Relaxed structures from a DFT study of the etch step *Cu + *Cl → CuCl(g) (the Cu is an adatom, and takes Cl from the terrace) on Cu(100) with 1.0 Cl per nm² on its terrace

They can include metastable forms and reference structures, such as a clean host or a free molecule. Learned potentials proposed many of the starting structures, and made any amorphous part.

A slab (1 Cl and 65 Cu atoms), relaxed in r2SCAN+rVV10 with the first 32 atoms held:
66
Lattice="10.07 0 0 0 10.07 0 0 0 20" pbc="T T F"
Cu 1.259 1.259 6
Cu 3.776 1.259 6
Cu 6.294 1.259 6
Cu 8.811 1.259 6
Cu 1.259 3.776 6
Cu 3.776 3.776 6
Cu 6.294 3.776 6
Cu 8.811 3.776 6
Cu 1.259 6.294 6
Cu 3.776 6.294 6
Cu 6.294 6.294 6
Cu 8.811 6.294 6
Cu 1.259 8.811 6
Cu 3.776 8.811 6
Cu 6.294 8.811 6
Cu 8.811 8.811 6
Cu 0 0 7.78
Cu 2.518 0 7.78
Cu 5.035 0 7.78
Cu 7.552 0 7.78
Cu 0 2.518 7.78
Cu 2.518 2.518 7.78
Cu 5.035 2.518 7.78
Cu 7.552 2.518 7.78
Cu 0 5.035 7.78
Cu 2.518 5.035 7.78
Cu 5.035 5.035 7.78
Cu 7.552 5.035 7.78
Cu 0 7.552 7.78
Cu 2.518 7.552 7.78
Cu 5.035 7.552 7.78
Cu 7.552 7.552 7.78
Cu 1.258 1.264 9.56
Cu 3.789 1.27 9.566
Cu 6.302 1.259 9.561
Cu 8.812 1.259 9.581
Cu 1.276 3.795 9.588
Cu 3.783 3.792 9.586
Cu 6.285 3.786 9.58
Cu 8.811 3.768 9.561
Cu 1.268 6.298 9.581
Cu 3.779 6.29 9.566
Cu 6.278 6.287 9.584
Cu 8.8 6.282 9.567
Cu 1.269 8.801 9.59
Cu 3.772 8.8 9.582
Cu 6.275 8.794 9.588
Cu 8.807 8.812 9.561
Cu 2.522 0.031 11.297
Cu 5.035 0.014 11.302
Cu 0.022 2.522 11.307
Cu 2.524 2.511 11.305
Cu 5.03 2.491 11.342
Cu 7.59 2.481 11.327
Cu 7.581 5.041 11.341
Cu 10.056 5.036 11.3
Cu 7.557 7.546 11.304
Cu 10.036 7.549 11.296
Cu 7.549 10.05 11.306
Cu 0.004 10.068 11.306
Cu 2.484 5.011 11.368
Cu 5.049 5.023 11.386
Cu 2.465 7.601 11.363
Cu 5.056 7.587 11.368
Cu 6.36 3.711 12.911
Cl 3.684 6.393 13.026

A slab (1 Cl and 65 Cu atoms), relaxed in r2SCAN+rVV10 with the first 32 atoms held:
66
Lattice="10.07 0 0 0 10.07 0 0 0 20" pbc="T T F"
Cu 1.259 1.259 6
Cu 3.776 1.259 6
Cu 6.294 1.259 6
Cu 8.811 1.259 6
Cu 1.259 3.776 6
Cu 3.776 3.776 6
Cu 6.294 3.776 6
Cu 8.811 3.776 6
Cu 1.259 6.294 6
Cu 3.776 6.294 6
Cu 6.294 6.294 6
Cu 8.811 6.294 6
Cu 1.259 8.811 6
Cu 3.776 8.811 6
Cu 6.294 8.811 6
Cu 8.811 8.811 6
Cu 0 0 7.78
Cu 2.518 0 7.78
Cu 5.035 0 7.78
Cu 7.552 0 7.78
Cu 0 2.518 7.78
Cu 2.518 2.518 7.78
Cu 5.035 2.518 7.78
Cu 7.552 2.518 7.78
Cu 0 5.035 7.78
Cu 2.518 5.035 7.78
Cu 5.035 5.035 7.78
Cu 7.552 5.035 7.78
Cu 0 7.552 7.78
Cu 2.518 7.552 7.78
Cu 5.035 7.552 7.78
Cu 7.552 7.552 7.78
Cu 6.294 6.294 9.548
Cu 1.258 1.26 9.56
Cu 3.79 1.257 9.58
Cu 6.294 1.258 9.557
Cu 8.799 1.259 9.582
Cu 1.259 3.783 9.562
Cu 3.795 3.769 9.594
Cu 6.296 3.767 9.583
Cu 8.793 3.769 9.594
Cu 1.258 6.294 9.582
Cu 3.774 6.293 9.562
Cu 8.815 6.294 9.562
Cu 1.259 8.805 9.561
Cu 3.795 8.817 9.594
Cu 6.293 8.821 9.583
Cu 8.791 8.819 9.596
Cu 0.018 0.002 11.3
Cu 2.501 0.001 11.298
Cu 0.017 2.517 11.298
Cu 2.503 2.515 11.3
Cu 0.004 5.033 11.307
Cu 2.517 5.031 11.308
Cu 5.02 5.034 11.332
Cu 7.572 5.036 11.331
Cu 5.017 7.549 11.331
Cu 0 7.556 11.308
Cu 2.513 7.555 11.309
Cu 7.567 7.55 11.33
Cu 5.002 2.542 11.362
Cu 7.587 2.546 11.363
Cu 4.998 10.043 11.365
Cu 7.588 10.043 11.369
Cu 6.294 6.29 12.901
Cl 6.308 1.241 12.999

A molecule (1 Cl and 1 Cu atoms), relaxed in r2SCAN+rVV10:
2
pbc="F F F"
Cu -0.421 -0.889 -0.236
Cl 0.421 0.889 0.236

A slab (1 Cl and 65 Cu atoms), relaxed in r2SCAN+rVV10 with the first 32 atoms held:
66
Lattice="10.07 0 0 0 10.07 0 0 0 20" pbc="T T F"
Cu 1.259 1.259 6
Cu 3.776 1.259 6
Cu 6.294 1.259 6
Cu 8.811 1.259 6
Cu 1.259 3.776 6
Cu 3.776 3.776 6
Cu 6.294 3.776 6
Cu 8.811 3.776 6
Cu 1.259 6.294 6
Cu 3.776 6.294 6
Cu 6.294 6.294 6
Cu 8.811 6.294 6
Cu 1.259 8.811 6
Cu 3.776 8.811 6
Cu 6.294 8.811 6
Cu 8.811 8.811 6
Cu 0 0 7.78
Cu 2.518 0 7.78
Cu 5.035 0 7.78
Cu 7.552 0 7.78
Cu 0 2.518 7.78
Cu 2.518 2.518 7.78
Cu 5.035 2.518 7.78
Cu 7.552 2.518 7.78
Cu 0 5.035 7.78
Cu 2.518 5.035 7.78
Cu 5.035 5.035 7.78
Cu 7.552 5.035 7.78
Cu 0 7.552 7.78
Cu 2.518 7.552 7.78
Cu 5.035 7.552 7.78
Cu 7.552 7.552 7.78
Cu 1.256 1.261 9.573
Cu 3.775 1.256 9.573
Cu 6.296 1.259 9.571
Cu 8.815 1.262 9.575
Cu 1.256 3.772 9.575
Cu 3.767 3.776 9.563
Cu 6.289 3.785 9.572
Cu 8.814 3.774 9.573
Cu 1.259 6.283 9.564
Cu 3.79 6.307 9.597
Cu 6.281 6.309 9.594
Cu 8.809 6.292 9.572
Cu 1.268 8.805 9.572
Cu 3.792 8.799 9.594
Cu 6.287 8.805 9.59
Cu 8.813 8.814 9.57
Cu 5.036 0.048 11.316
Cu 7.56 0.007 11.3
Cu 0.001 2.519 11.313
Cu 2.522 2.504 11.314
Cu 5.034 2.521 11.31
Cu 7.548 2.52 11.308
Cu 2.485 5.002 11.336
Cu 5.03 4.991 11.318
Cu 7.55 5.03 11.3
Cu 10.057 5.038 11.314
Cu 2.474 7.547 11.318
Cu 0.003 7.551 11.31
Cu 7.602 7.553 11.315
Cu 0.002 10.065 11.307
Cu 2.512 10.067 11.3
Cu 5.098 7.613 11.43
Cu 3.728 6.244 12.912
Cl 5.135 7.678 13.792
